Relaxed point defects in InSc2AgAu2O6 (C2/m)

Each is one defect in a periodic cell, named by the atoms that it adds and removes. Nearby atoms may have rearranged, and its site needn't be the most stable one. Unless it was free, the lattice is the bulk crystal's, which may come from another functional.

One O vacancy (Ag9Au18In9O53Sc18), loosely relaxed in r2SCAN:
107
Lattice="0 -9.7387 0 -8.4386 -4.8693 -0.0096 -0.005 0 -18.5361" pbc="T T T"
In -8.442 -8.129 -18.542
In -5.63 -3.262 -18.461
In -5.624 -9.738 -18.448
In -0.01 -6.486 -18.441
O -3.735 -9.73 -17.48
O -6.603 -4.904 -17.484
O -0.983 -4.847 -17.464
O -6.568 -8.077 -17.422
O -0.954 -8.131 -17.418
O -3.747 -6.51 -17.437
O -3.725 -3.229 -17.418
O -0.933 -1.643 -17.427
Au -6.551 -11.4 -16.3
Ag -3.759 -9.736 -15.379
Au -6.564 -8.115 -15.378
Au -0.923 -8.103 -15.373
Au -3.748 -6.514 -15.385
Ag -6.592 -4.861 -15.384
Ag -0.956 -4.86 -15.367
Au -3.766 -3.215 -15.376
Au -0.935 -1.641 -15.378
O -6.574 -11.374 -13.38
O -6.566 -8.1 -13.359
O -0.953 -8.096 -13.354
O -3.762 -6.506 -13.356
O -3.761 -3.242 -13.358
O -3.738 -9.728 -13.299
O -6.545 -4.875 -13.305
O -0.939 -4.871 -13.294
O -0.95 -1.635 -13.349
Sc -7.483 -12.97 -12.388
Sc -4.741 -11.338 -12.392
Sc -7.482 -9.781 -12.395
Sc -1.882 -9.743 -12.304
Sc -4.694 -8.144 -12.311
Sc -7.51 -6.465 -12.314
Sc -1.88 -6.467 -12.314
Sc -4.695 -4.87 -12.318
Sc -1.877 -3.27 -12.299
O -5.647 -9.736 -11.366
O -0.017 -9.731 -11.368
O -5.621 -12.979 -11.307
O -8.434 -8.11 -11.314
O -2.813 -8.103 -11.292
O -5.624 -6.504 -11.297
O -0.007 -6.507 -11.299
O -2.837 -4.872 -11.35
O -2.82 -1.636 -11.306
Ag -8.429 -14.587 -9.284
Au -5.634 -12.975 -9.272
Ag -5.637 -9.749 -9.27
Au -2.821 -8.102 -9.256
Au -5.624 -6.505 -9.26
Au -0.003 -6.506 -9.263
Ag -2.82 -4.872 -9.252
Au -0.004 -3.238 -9.271
Au -2.817 -1.635 -9.273
O -5.636 -12.967 -7.229
O -5.615 -9.741 -7.168
O -2.824 -8.097 -7.217
O -5.631 -6.505 -7.222
O -0.007 -6.504 -7.221
O -8.423 -4.859 -7.183
O -2.802 -4.871 -7.155
O -0.006 -3.237 -7.23
O -2.831 -1.635 -7.232
Sc -6.567 -11.337 -6.203
Sc -3.756 -9.74 -6.207
Sc -6.568 -8.142 -6.207
Sc -0.94 -8.139 -6.199
Sc -3.754 -6.468 -6.192
Sc -6.567 -4.866 -6.213
Sc -0.937 -4.868 -6.203
Sc -3.755 -3.268 -6.203
Sc -0.943 -1.596 -6.232
O -7.499 -12.975 -5.165
O -4.686 -11.373 -5.16
O -7.521 -9.738 -5.236
O -1.892 -9.744 -5.247
O -4.689 -8.108 -5.171
O -7.506 -6.503 -5.192
O -1.869 -6.504 -5.166
O -4.711 -4.866 -5.241
O -1.87 -3.227 -5.184
Ag -1.867 -9.748 -3.161
Au -7.501 -6.512 -3.164
Ag -4.704 -4.837 -3.153
Au -1.877 -3.228 -3.155
Au -7.494 -12.948 -3.124
Au -4.709 -11.376 -3.119
Ag -7.477 -9.773 -3.13
Au -4.705 -8.119 -3.141
Au -1.849 -6.501 -3.135
O -7.491 -12.941 -1.059
O -4.728 -11.377 -1.054
O -1.854 -9.742 -1.058
O -4.709 -8.125 -1.093
O -7.506 -6.518 -1.119
O -1.851 -6.5 -1.087
O -1.877 -3.233 -1.109
O -7.458 -9.784 -0.991
O -4.682 -4.846 -1.04
In -2.804 -11.354 -0.004
In -2.811 -8.122 -0.024
In -5.621 -6.483 -0.018
In -2.818 -4.869 -0.009
In -0.002 -0.012 -0.008

One O vacancy (Ag9Au18In9O53Sc18, charge +2), loosely relaxed in r2SCAN:
107
Lattice="0 -9.7387 0 -8.4386 -4.8693 -0.0096 -0.005 0 -18.5361" pbc="T T T"
In -2.819 -11.351 -18.53
In -5.629 -9.74 -18.536
In -2.818 -8.126 -18.528
O -3.777 -9.739 -17.465
O -6.586 -4.867 -17.514
O -0.964 -4.869 -17.494
O -6.557 -11.395 -17.414
O -6.564 -8.083 -17.418
O -0.92 -8.111 -17.405
O -3.766 -6.497 -17.413
O -3.765 -3.239 -17.415
O -0.919 -1.635 -17.41
Au -6.56 -11.469 -15.386
Ag -3.764 -9.754 -15.394
Au -0.858 -8.133 -15.376
Au -6.587 -8.02 -15.39
Au -3.814 -6.45 -15.383
Ag -0.95 -4.861 -15.433
Au -3.815 -3.281 -15.384
Au -0.856 -1.623 -15.378
Ag -6.606 -4.939 -15.314
O -0.93 -4.872 -13.367
O -6.601 -11.451 -13.341
O -3.727 -9.74 -13.313
O -0.869 -8.099 -13.332
O -6.602 -8.031 -13.345
O -3.801 -6.437 -13.34
O -3.802 -3.303 -13.338
O -0.868 -1.642 -13.333
Sc -7.494 -9.74 -12.464
Sc -4.683 -11.34 -12.35
Sc -1.866 -9.741 -12.355
Sc -1.884 -6.475 -12.438
Sc -1.883 -3.266 -12.437
Sc -4.682 -8.142 -12.346
Sc -7.591 -12.836 -12.091
Sc -7.592 -6.648 -12.088
Sc -4.521 -4.872 -12.106
O -5.664 -9.741 -11.429
O -2.793 -8.091 -11.36
O -5.654 -6.451 -11.365
O -8.361 -4.872 -11.438
O -5.655 -3.293 -11.365
O -2.793 -1.652 -11.36
O -0.054 -6.396 -11.289
O -2.731 -4.87 -11.336
O -0.056 -3.349 -11.288
Ag -5.629 -9.738 -9.308
Au -2.812 -8.099 -9.302
Au -5.639 -6.474 -9.295
Ag -8.42 -4.87 -9.3
Au -5.644 -3.265 -9.295
Au -2.805 -1.639 -9.302
Au -0.015 -6.469 -9.24
Ag -2.734 -4.865 -9.229
Au -0.031 -3.279 -9.239
O -5.632 -12.966 -7.276
O -2.819 -8.095 -7.275
O -5.633 -6.506 -7.276
O -2.821 -1.638 -7.275
O -5.615 -9.735 -7.216
O -0.015 -6.495 -7.229
O -8.431 -4.865 -7.212
O -2.782 -4.866 -7.161
O -0.015 -3.241 -7.229
Sc -6.562 -11.331 -6.219
Sc -3.755 -9.736 -6.235
Sc -6.561 -8.142 -6.213
Sc -0.943 -8.143 -6.204
Sc -3.751 -6.468 -6.214
Sc -6.57 -4.867 -6.224
Sc -3.751 -3.267 -6.209
Sc -0.943 -1.591 -6.213
Sc -0.942 -4.869 -6.145
O -7.503 -9.738 -5.255
O -1.903 -9.739 -5.266
O -4.714 -4.869 -5.277
O -7.494 -12.974 -5.214
O -4.682 -11.368 -5.205
O -4.682 -8.106 -5.204
O -7.496 -6.501 -5.215
O -1.881 -6.519 -5.178
O -1.879 -3.217 -5.182
Au -7.514 -12.96 -3.18
Au -4.683 -11.366 -3.163
Ag -7.472 -9.74 -3.158
Ag -1.896 -9.739 -3.158
Au -4.689 -8.104 -3.161
Au -7.505 -6.512 -3.182
Ag -4.674 -4.869 -3.183
Au -1.884 -6.521 -3.143
Au -1.889 -3.214 -3.147
O -7.515 -12.956 -1.134
O -4.688 -11.368 -1.107
O -4.69 -8.106 -1.103
O -7.512 -6.518 -1.137
O -1.883 -6.516 -1.09
O -4.655 -4.868 -1.073
O -1.885 -3.22 -1.096
O -7.47 -9.74 -1.042
O -1.863 -9.738 -1.034
In -8.433 -11.355 -0.02
In -8.435 -8.123 -0.031
In -5.631 -6.476 -0.046
In -8.429 -4.87 -0.047
In -2.816 -4.867 -0.022
In -5.629 -3.26 -0.046

One O vacancy (Ag9Au18In9O53Sc18, charge +1, atomic moments summing to 0.5 μB), relaxed in r2SCAN:
107
Lattice="0 -9.7387 0 -8.4386 -4.8693 -0.0096 -0.005 0 -18.5361" pbc="T T T"
In -5.643 -6.462 -18.514
In -8.418 -4.87 -18.519
In -5.642 -3.275 -18.516
O -3.775 -9.738 -17.489
O -0.963 -4.869 -17.495
O -6.565 -11.376 -17.428
O -6.569 -8.102 -17.43
O -0.935 -8.096 -17.423
O -3.744 -6.504 -17.426
O -6.588 -4.869 -17.406
O -3.747 -3.234 -17.423
O -0.932 -1.646 -17.422
Au -6.566 -11.41 -15.393
Ag -3.766 -9.747 -15.396
Au -6.573 -8.073 -15.395
Au -0.912 -8.111 -15.389
Au -3.769 -6.489 -15.392
Ag -0.946 -4.863 -15.401
Au -3.774 -3.251 -15.388
Au -0.909 -1.639 -15.386
Ag -6.575 -4.888 -15.097
O -6.578 -11.385 -13.353
O -6.575 -8.103 -13.354
O -3.734 -9.741 -13.3
O -0.933 -8.093 -13.348
O -3.761 -6.494 -13.35
O -0.927 -4.872 -13.308
O -3.76 -3.251 -13.347
O -0.939 -1.653 -13.346
Sc -7.494 -9.742 -12.39
Sc -1.876 -9.743 -12.352
Sc -1.884 -6.478 -12.383
Sc -1.883 -3.269 -12.369
Sc -7.559 -12.904 -12.26
Sc -4.685 -11.339 -12.343
Sc -4.685 -8.148 -12.334
Sc -7.558 -6.581 -12.271
Sc -4.588 -4.875 -12.271
O -8.369 -4.875 -11.459
O -5.65 -9.744 -11.386
O -5.66 -6.447 -11.383
O -2.814 -4.873 -11.359
O -5.658 -3.301 -11.383
O -2.799 -8.104 -11.326
O -0.01 -6.479 -11.303
O -0.01 -3.264 -11.305
O -2.801 -1.641 -11.325
Au -8.438 -11.372 -9.267
Ag -5.617 -9.741 -9.287
Au -2.814 -8.108 -9.283
Au -5.641 -6.472 -9.314
Ag -8.397 -4.872 -9.318
Ag -2.801 -4.869 -9.256
Au -5.646 -3.27 -9.315
Au -0.011 -3.24 -9.258
Au -2.805 -1.634 -9.283
O -5.632 -12.968 -7.281
O -2.822 -8.102 -7.256
O -5.633 -6.506 -7.281
O -2.823 -1.633 -7.255
O -5.608 -9.736 -7.2
O -0.011 -6.501 -7.238
O -8.428 -4.866 -7.215
O -2.791 -4.866 -7.178
O -0.01 -3.234 -7.239
Sc -6.563 -11.335 -6.224
Sc -3.755 -9.737 -6.21
Sc -6.562 -8.139 -6.218
Sc -0.94 -8.144 -6.21
Sc -3.754 -6.466 -6.221
Sc -6.566 -4.867 -6.232
Sc -0.942 -4.868 -6.183
Sc -3.753 -3.269 -6.214
Sc -0.94 -1.591 -6.217
O -7.511 -9.738 -5.265
O -1.893 -9.739 -5.257
O -4.713 -4.87 -5.27
O -7.493 -12.976 -5.208
O -4.688 -11.377 -5.198
O -4.686 -8.099 -5.198
O -7.494 -6.499 -5.208
O -1.877 -6.511 -5.194
O -1.875 -3.225 -5.195
Au -7.506 -12.969 -3.165
Au -4.692 -11.382 -3.156
Ag -7.483 -9.738 -3.167
Ag -1.86 -9.74 -3.153
Au -4.697 -8.089 -3.156
Au -7.497 -6.503 -3.166
Au -1.879 -6.51 -3.158
Ag -4.696 -4.868 -3.162
Au -1.886 -3.221 -3.16
O -7.505 -12.971 -1.114
O -4.7 -11.391 -1.105
O -7.475 -9.738 -1.058
O -4.704 -8.083 -1.105
O -7.502 -6.503 -1.116
O -1.882 -6.51 -1.112
O -1.886 -3.224 -1.114
O -1.836 -9.739 -1.037
O -4.673 -4.868 -1.046
In -8.438 -11.351 -0.024
In -2.815 -11.349 -0.008
In -5.62 -9.739 -0.016
In -2.815 -8.128 -0.014
In -2.813 -4.867 -0.019
In 0 -3.256 -0.02

One O vacancy (Ag9Au18In9O53Sc18), relaxed in HSE06:
107
Lattice="0 -9.7387 0 -8.4386 -4.8693 -0.0096 -0.005 0 -18.5361" pbc="T T T"
In -2.811 -11.354 -18.536
In -5.622 -9.74 -18.472
In -0.011 -6.487 -18.466
In -2.821 -4.869 -18.536
In -5.636 -3.255 -18.476
In -0.005 -3.261 -18.525
O -3.747 -9.733 -17.488
O -6.602 -4.893 -17.492
O -0.979 -4.857 -17.472
O -6.563 -8.086 -17.421
O -0.947 -8.121 -17.418
O -3.745 -6.512 -17.429
O -3.734 -3.226 -17.417
O -0.933 -1.643 -17.422
Au -6.551 -11.397 -16.286
Ag -3.765 -9.738 -15.376
Au -6.564 -8.124 -15.379
Au -0.918 -8.095 -15.375
Au -3.75 -6.514 -15.384
Ag -6.583 -4.859 -15.381
Ag -0.949 -4.869 -15.366
Au -3.773 -3.218 -15.377
Au -0.937 -1.64 -15.377
O -6.57 -8.105 -13.361
O -0.948 -8.096 -13.355
O -3.761 -6.506 -13.357
O -3.764 -3.236 -13.358
O -0.95 -1.636 -13.352
O -6.576 -11.376 -13.345
O -3.738 -9.733 -13.287
O -6.546 -4.873 -13.293
O -0.934 -4.87 -13.283
Sc -7.482 -12.972 -12.37
Sc -4.743 -11.337 -12.374
Sc -7.483 -9.782 -12.377
Sc -1.88 -9.743 -12.307
Sc -4.693 -8.145 -12.315
Sc -7.51 -6.466 -12.316
Sc -1.878 -6.467 -12.317
Sc -4.696 -4.869 -12.321
Sc -1.877 -3.269 -12.302
O -5.644 -9.729 -11.366
O -0.019 -9.736 -11.371
O -2.836 -4.871 -11.364
O -8.436 -8.105 -11.309
O -2.812 -8.102 -11.295
O -5.624 -6.506 -11.298
O -0.013 -6.509 -11.289
O -5.616 -3.246 -11.296
O -2.814 -1.636 -11.302
Ag -8.432 -14.591 -9.282
Au -5.634 -12.974 -9.267
Ag -5.637 -9.747 -9.269
Au -2.821 -8.102 -9.262
Au -5.626 -6.504 -9.266
Au -0.003 -6.507 -9.261
Ag -2.818 -4.869 -9.262
Au -0.006 -3.233 -9.27
Au -2.815 -1.633 -9.272
O -5.637 -12.966 -7.23
O -5.614 -9.741 -7.161
O -2.824 -8.098 -7.228
O -5.634 -6.504 -7.231
O -0.007 -6.504 -7.223
O -8.422 -4.862 -7.175
O -2.8 -4.868 -7.157
O -0.007 -3.236 -7.233
O -2.829 -1.635 -7.235
Sc -6.568 -11.335 -6.203
Sc -3.755 -9.739 -6.21
Sc -6.569 -8.142 -6.209
Sc -0.94 -8.139 -6.204
Sc -3.755 -6.465 -6.205
Sc -6.566 -4.867 -6.213
Sc -0.938 -4.868 -6.205
Sc -3.755 -3.269 -6.205
Sc -0.942 -1.596 -6.228
O -1.893 -9.741 -5.258
O -7.5 -12.973 -5.17
O -4.684 -11.373 -5.165
O -7.522 -9.737 -5.242
O -4.686 -8.104 -5.176
O -7.503 -6.504 -5.19
O -1.871 -6.505 -5.172
O -4.71 -4.868 -5.246
O -1.87 -3.228 -5.182
Ag -1.866 -9.747 -3.163
Au -7.503 -6.514 -3.162
Au -1.878 -3.229 -3.154
Au -7.496 -12.954 -3.133
Au -4.703 -11.376 -3.127
Ag -7.482 -9.765 -3.124
Au -4.7 -8.111 -3.146
Au -1.86 -6.504 -3.142
Ag -4.698 -4.847 -3.144
O -7.496 -12.945 -1.074
O -4.722 -11.379 -1.068
O -4.706 -8.116 -1.098
O -7.507 -6.521 -1.118
O -1.86 -6.504 -1.093
O -1.878 -3.233 -1.109
O -7.459 -9.779 -0.98
O -1.851 -9.742 -1.05
O -4.678 -4.848 -1.023
In -2.811 -8.124 -0.015
In -5.622 -6.483 -0.008
In -0.001 -0.01 -0.003
